Relaxed structures: Pnnm FeAs2(101) on Amm2 BaTiO3(010)

2 cells of FeAs2(101) on 3 of BaTiO3(010), with [010] along [001]; the film is strained by −0.2% and −4.5% in the plane and +0.7% along its normal. The learned potential PET-MAD placed the film on the substrate, for up to three pairs of terminations. DFT then relaxed up to 6 Å on each side of the interface, with the rest of the substrate held and the rest of the film rigid, and the same atoms of each slab alone.

The interface (72 As, 21 Ba, 36 Fe, 63 O and 21 Ti atoms), relaxed in r2SCAN+rVV10:
213
Lattice="0 5.6833 0 -11.9147 0 0 0 0 56" pbc="T T F"
O -9.931 1.417 6.989
O -5.96 1.417 6.989
O -1.988 1.417 6.989
Ba -11.912 0.006 8.048
Ba -7.94 0.006 8.048
Ba -3.968 0.006 8.048
O -7.948 3.015 8.146
O -3.977 3.015 8.146
O -0.005 3.015 8.146
Ti -9.919 2.628 8.231
Ti -5.948 2.628 8.231
Ti -1.976 2.628 8.231
O -9.932 4.432 9.532
O -5.961 4.432 9.532
O -1.989 4.432 9.532
O -9.928 1.513 9.652
O -5.957 1.513 9.652
O -1.985 1.513 9.652
O -7.946 0.065 10.981
O -3.975 0.065 10.981
O -0.003 0.065 10.981
Ba -11.912 2.854 11.031
Ba -7.94 2.854 11.031
Ba -3.969 2.854 11.031
Ti -9.923 5.599 10.978
Ti -5.951 5.599 10.978
Ti -1.98 5.599 10.978
O -9.929 1.513 12.441
O -5.957 1.513 12.441
O -1.986 1.513 12.441
O -9.929 4.354 12.395
O -5.957 4.354 12.395
O -1.986 4.354 12.395
Ba -7.943 0.007 13.835
Ba -3.972 0.007 13.835
Ba 0 0.007 13.835
Ti -9.929 2.783 13.835
Ti -5.957 2.783 13.835
Ti -1.986 2.783 13.835
O -7.943 2.919 13.835
O -3.972 2.919 13.835
O 0 2.919 13.835
O -9.929 1.513 15.229
O -5.957 1.513 15.229
O -1.986 1.513 15.229
O -9.929 4.354 15.275
O -5.957 4.354 15.275
O -1.986 4.354 15.275
O -7.943 0.078 16.669
O -3.972 0.078 16.669
O 0 0.078 16.669
Ba -7.943 2.849 16.669
Ba -3.972 2.849 16.669
Ba 0 2.849 16.669
Ti -9.929 5.625 16.669
Ti -5.957 5.625 16.669
Ti -1.986 5.625 16.669
O -9.929 1.513 18.11
O -5.957 1.513 18.11
O -1.986 1.513 18.11
O -9.929 4.354 18.063
O -5.957 4.354 18.063
O -1.986 4.354 18.063
Ba -7.943 0.007 19.504
Ba -3.972 0.007 19.504
Ba 0 0.007 19.504
Ti -9.929 2.783 19.504
Ti -5.957 2.783 19.504
Ti -1.986 2.783 19.504
O -7.943 2.919 19.504
O -3.972 2.919 19.504
O 0 2.919 19.504
O -9.918 1.5 20.917
O -5.957 1.507 20.895
O -1.976 1.527 20.886
O -9.919 4.344 20.998
O -5.957 4.352 20.985
O -1.972 4.367 20.976
Ba -7.96 2.892 22.284
Ba -3.946 2.88 22.302
Ba -0.059 2.886 22.311
Ti -9.986 5.666 22.326
Ti -6.016 5.662 22.333
O -11.845 0.089 22.366
O -7.913 0.092 22.358
O -3.95 0.085 22.365
Ti -2.053 5.65 22.399
O -1.946 1.536 23.706
O -5.962 1.565 23.677
O -9.901 1.515 23.76
O -5.962 4.481 23.841
O -1.927 4.453 23.803
O -9.896 4.445 23.889
Ti -9.995 2.829 24.974
Ti -6.022 2.831 24.96
O -3.92 3.041 25.025
O -11.851 2.949 25.107
O -7.907 2.99 25.064
Ti -2.087 2.72 25.17
Ba -3.99 0.011 25.328
Ba -0.05 0.062 25.321
Ba -7.936 0.159 25.399
O -2.11 1.385 26.377
O -5.75 1.678 26.352
O -9.87 1.785 26.596
As -1.888 3.903 27.762
As -4.938 2.435 27.956
As -7.803 3.745 28.045
As -10.848 2.494 28.13
Fe -2.705 1.754 28.314
Fe -8.737 1.739 28.521
Fe -11.725 4.515 28.524
Fe -5.772 4.486 28.511
As -3.645 5.346 28.701
As -6.62 0.895 28.845
As -0.656 0.876 28.848
As -9.591 5.326 28.795
As -3.472 2.498 30.422
As -6.472 3.759 30.528
As -0.528 3.796 30.521
As -9.437 2.481 30.558
Fe -1.339 1.717 30.924
Fe -4.298 4.561 30.913
Fe -7.309 1.686 30.979
Fe -10.267 4.556 30.955
As -11.112 0.933 31.416
As -5.154 0.951 31.369
As -8.135 5.315 31.421
As -2.201 5.344 31.395
As -8.092 2.486 33.017
As -2.134 2.486 33.017
As -11.079 3.784 33.01
As -5.122 3.784 33.01
Fe -11.903 1.714 33.474
Fe -5.946 1.714 33.474
Fe -8.926 4.556 33.476
Fe -2.969 4.556 33.476
As -9.755 0.943 33.933
As -3.798 0.943 33.933
As -6.771 5.328 33.937
As -0.814 5.328 33.937
As -6.722 2.486 35.548
As -0.765 2.486 35.548
As -9.71 3.784 35.541
As -3.752 3.784 35.541
Fe -10.534 1.714 36.005
Fe -4.576 1.714 36.005
Fe -7.556 4.556 36.007
Fe -1.599 4.556 36.007
As -8.386 0.943 36.464
As -2.428 0.943 36.464
As -11.359 5.328 36.468
As -5.402 5.328 36.468
As -11.31 2.486 38.079
As -5.353 2.486 38.079
As -8.34 3.784 38.072
As -2.383 3.784 38.072
Fe -9.164 1.714 38.536
Fe -3.207 1.714 38.536
Fe -6.187 4.556 38.538
Fe -0.229 4.556 38.538
As -7.016 0.943 38.995
As -1.059 0.943 38.995
As -9.989 5.328 38.999
As -4.032 5.328 38.999
As -9.94 2.486 40.61
As -3.983 2.486 40.61
As -6.97 3.784 40.603
As -1.013 3.784 40.603
Fe -7.795 1.714 41.067
Fe -1.837 1.714 41.067
Fe -10.775 4.556 41.069
Fe -4.817 4.556 41.069
As -11.604 0.943 41.526
As -5.646 0.943 41.526
As -8.62 5.328 41.53
As -2.662 5.328 41.53
As -8.571 2.486 43.141
As -2.613 2.486 43.141
As -11.558 3.784 43.134
As -5.601 3.784 43.134
Fe -6.425 1.714 43.598
Fe -0.468 1.714 43.598
Fe -9.405 4.556 43.6
Fe -3.448 4.556 43.6
As -10.234 0.943 44.057
As -4.277 0.943 44.057
As -7.25 5.328 44.061
As -1.293 5.328 44.061
As -7.184 2.495 45.686
As -1.227 2.495 45.686
As -10.165 3.774 45.682
As -4.208 3.774 45.682
Fe -11.028 1.723 46.095
Fe -5.07 1.723 46.095
Fe -8.05 4.548 46.095
Fe -2.093 4.548 46.095
As -8.875 0.94 46.562
As -2.917 0.94 46.562
As -11.855 5.331 46.561
As -5.898 5.331 46.561
As -11.719 2.499 48.389
As -5.762 2.499 48.389
As -8.741 3.773 48.385
As -2.784 3.773 48.385
Fe -9.606 1.672 48.57
Fe -3.648 1.672 48.57
Fe -6.627 4.601 48.567
Fe -0.669 4.601 48.567
As -7.524 0.91 49.05
As -1.567 0.91 49.05
As -10.502 5.362 49.044
As -4.544 5.362 49.044

The strained slab of Pnnm FeAs2(101) alone (72 As and 36 Fe atoms), relaxed in r2SCAN+rVV10:
108
Lattice="0 5.6833 0 -11.9147 0 0 0 0 34.56" pbc="T T F"
As -10.785 2.518 6.717
As -4.828 2.518 6.717
As -7.807 3.773 6.714
As -1.85 3.773 6.714
Fe -8.706 1.786 7.257
Fe -2.749 1.786 7.257
Fe -11.685 4.504 7.256
Fe -5.728 4.504 7.256
As -6.589 0.942 7.497
As -0.631 0.942 7.497
As -9.567 5.348 7.496
As -3.61 5.348 7.496
As -6.489 3.789 9.249
As -0.532 3.789 9.249
As -9.466 2.501 9.251
As -3.508 2.501 9.251
Fe -7.306 1.711 9.697
Fe -1.348 1.711 9.697
Fe -10.285 4.578 9.697
Fe -4.327 4.578 9.697
As -11.142 0.95 10.139
As -5.185 0.95 10.139
As -8.164 5.34 10.141
As -2.207 5.34 10.141
As -8.108 2.496 11.762
As -2.151 2.496 11.762
As -11.096 3.794 11.755
As -5.138 3.794 11.755
Fe -5.962 1.723 12.219
Fe -0.005 1.723 12.219
Fe -8.942 4.565 12.221
Fe -2.985 4.565 12.221
As -9.772 0.952 12.678
As -3.814 0.952 12.678
As -6.788 5.338 12.682
As -0.83 5.338 12.682
As -6.739 2.496 14.293
As -0.781 2.496 14.293
As -9.726 3.794 14.286
As -3.769 3.794 14.286
Fe -10.55 1.723 14.75
Fe -4.593 1.723 14.75
Fe -7.573 4.565 14.752
Fe -1.616 4.565 14.752
As -8.402 0.952 15.209
As -2.445 0.952 15.209
As -11.375 5.338 15.213
As -5.418 5.338 15.213
As -11.326 2.496 16.824
As -5.369 2.496 16.824
As -8.356 3.794 16.817
As -2.399 3.794 16.817
Fe -9.181 1.723 17.281
Fe -3.223 1.723 17.281
Fe -6.203 4.565 17.283
Fe -0.246 4.565 17.283
As -7.033 0.952 17.74
As -1.075 0.952 17.74
As -10.006 5.338 17.744
As -4.048 5.338 17.744
As -6.987 3.794 19.349
As -1.03 3.794 19.349
As -9.957 2.496 19.355
As -3.999 2.496 19.355
Fe -7.811 1.723 19.812
Fe -1.854 1.723 19.812
Fe -10.791 4.565 19.814
Fe -4.834 4.565 19.814
As -11.62 0.952 20.271
As -5.663 0.952 20.271
As -8.636 5.338 20.275
As -2.679 5.338 20.275
As -8.587 2.496 21.886
As -2.63 2.496 21.886
As -11.575 3.794 21.88
As -5.617 3.794 21.88
Fe -6.442 1.723 22.344
Fe -0.484 1.723 22.344
Fe -9.422 4.565 22.345
Fe -3.464 4.565 22.345
As -10.251 0.952 22.802
As -4.293 0.952 22.802
As -7.267 5.338 22.806
As -1.309 5.338 22.806
As -7.201 2.505 24.431
As -1.243 2.505 24.431
As -10.182 3.784 24.427
As -4.224 3.784 24.427
Fe -11.044 1.733 24.84
Fe -5.087 1.733 24.84
Fe -8.067 4.557 24.84
Fe -2.11 4.557 24.84
As -8.891 0.949 25.307
As -2.934 0.949 25.307
As -11.872 5.341 25.306
As -5.914 5.341 25.306
As -11.736 2.508 27.134
As -5.778 2.508 27.134
As -8.758 3.782 27.13
As -2.8 3.782 27.13
Fe -9.622 1.682 27.315
Fe -3.665 1.682 27.315
Fe -6.643 4.611 27.312
Fe -0.686 4.611 27.312
As -7.541 0.92 27.795
As -1.584 0.92 27.795
As -10.518 5.371 27.79
As -4.561 5.371 27.79
